Relaxed crystal structures

Hf2VAu (I4/mmm), relaxed in r2SCAN:
{"group": "I4/mmm", "cell": {"a": 4.601, "c": 14.28}, "sites": [["Hf", "4c", 0, 0.5, 0], ["Hf", "4d", 0, 0.5, 0.25], ["V", "4e", 0, 0, 0.1212], ["Au", "4e", 0, 0, 0.3699]]}

Hf2VAu (P4/nmm), relaxed in r2SCAN:
{"group": "P4/nmm", "origin": 2, "cell": {"a": 3.225, "c": 14.382}, "sites": [["V", "2c", 0.25, 0.25, 0.0475], ["Hf", "2c", 0.25, 0.25, 0.8343], ["Au", "2c", 0.25, 0.25, 0.2929], ["Hf", "2c", 0.25, 0.25, 0.5725]]}

Hf2VAu (Imm2), relaxed in r2SCAN:
{"group": "Imm2", "cell": {"a": 8.612, "b": 8.667, "c": 12.192}, "sites": [["V", "4d", 0, 0.8281, 0.922], ["V", "4c", 0.1634, 0, 0.0888], ["V", "4d", 0, 0.2407, 0.1194], ["Au", "4c", 0.2479, 0, 0.8762], ["Au", "4d", 0, 0.6898, 0.3369], ["Au", "4c", 0.6775, 0, 0.654], ["Hf", "2a", 0, 0, 0.292], ["Hf", "2a", 0, 0, 0.6973], ["Hf", "8e", 0.2987, 0.2963, -0.0004], ["Hf", "2b", 0, 0.5, 0.9379], ["Hf", "2b", 0, 0.5, 0.5635], ["Hf", "8e", 0.69, 0.1879, 0.2469]]}

Hf2VAu (R-3m), relaxed in r2SCAN:
{"group": "R-3m", "cell": {"a": 8.636, "c": 21.139}, "sites": [["V", "3a", 0, 0, 0], ["V", "9d", 0.5, 0, 0.5], ["V", "6c", 0, 0, 0.2045], ["Au", "18h", 0.1185, 0.8815, 0.0949], ["Hf", "18h", 0.2012, 0.7988, 0.2284], ["Hf", "18h", 0.79, 0.21, 0.0276]]}

Hf2VAu (P4/nmm), relaxed in r2SCAN:
{"group": "P4/nmm", "origin": 2, "cell": {"a": 3.187, "c": 73.107}, "sites": [["V", "2c", 0.25, 0.25, 0.0096], ["V", "2c", 0.25, 0.25, -0.0282], ["V", "2c", 0.25, 0.25, 0.0472], ["V", "2c", 0.25, 0.25, -0.0661], ["V", "2c", 0.25, 0.25, 0.0846], ["Hf", "2c", 0.25, 0.25, -0.1083], ["Au", "2c", 0.25, 0.25, 0.134], ["Hf", "2c", 0.25, 0.25, -0.1609], ["Hf", "2c", 0.25, 0.25, 0.1895], ["Au", "2c", 0.25, 0.25, -0.2158], ["Hf", "2c", 0.25, 0.25, 0.2422], ["Hf", "2c", 0.25, 0.25, -0.2707], ["Au", "2c", 0.25, 0.25, 0.297], ["Hf", "2c", 0.25, 0.25, -0.3234], ["Hf", "2c", 0.25, 0.25, 0.3519], ["Au", "2c", 0.25, 0.25, -0.3782], ["Hf", "2c", 0.25, 0.25, 0.4046], ["Hf", "2c", 0.25, 0.25, -0.4331], ["Au", "2c", 0.25, 0.25, 0.4594], ["Hf", "2c", 0.25, 0.25, -0.4857]]}

Hf2VAu (Pmma), relaxed in r2SCAN:
{"group": "Pmma", "cell": {"a": 4.377, "b": 3.28, "c": 10.666}, "sites": [["V", "2e", 0.25, 0, 0.4231], ["Hf", "2e", 0.25, 0, 0.1648], ["Au", "2f", 0.25, 0.5, 0.9184], ["Hf", "2f", 0.25, 0.5, 0.6492]]}

HfV (R-3m), relaxed in r2SCAN:
{"group": "R-3m", "cell": {"a": 8.557, "c": 20.359}, "sites": [["V", "3a", 0, 0, 0], ["V", "9d", 0.5, 0, 0.5], ["V", "6c", 0, 0, 0.2071], ["V", "18h", 0.1086, 0.8914, 0.0984], ["Hf", "18h", 0.2062, 0.7938, 0.2286], ["Hf", "18h", 0.7964, 0.2036, 0.0226]]}

Hf2VAu (P4/nmm), relaxed in r2SCAN:
{"group": "P4/nmm", "origin": 2, "cell": {"a": 3.184, "c": 88.189}, "sites": [["Hf", "2c", 0.25, 0.25, 0.0118], ["Hf", "2c", 0.25, 0.25, 0.0555], ["Hf", "2c", 0.25, 0.25, 0.1465], ["Hf", "2c", 0.25, 0.25, 0.1902], ["Hf", "2c", 0.25, 0.25, 0.2812], ["Hf", "2c", 0.25, 0.25, 0.3249], ["Hf", "2c", 0.25, 0.25, 0.6078], ["Hf", "2c", 0.25, 0.25, 0.6513], ["Hf", "2c", 0.25, 0.25, 0.7424], ["Hf", "2c", 0.25, 0.25, 0.7861], ["Hf", "2c", 0.25, 0.25, 0.8771], ["Hf", "2c", 0.25, 0.25, 0.9208], ["V", "2c", 0.25, 0.25, 0.4121], ["V", "2c", 0.25, 0.25, 0.4441], ["V", "2c", 0.25, 0.25, 0.4762], ["V", "2c", 0.25, 0.25, 0.5081], ["V", "2c", 0.25, 0.25, 0.5397], ["V", "2c", 0.25, 0.25, 0.5716], ["Au", "2c", 0.25, 0.25, 0.101], ["Au", "2c", 0.25, 0.25, 0.2357], ["Au", "2c", 0.25, 0.25, 0.3708], ["Au", "2c", 0.25, 0.25, 0.6969], ["Au", "2c", 0.25, 0.25, 0.8316], ["Au", "2c", 0.25, 0.25, 0.9663]]}
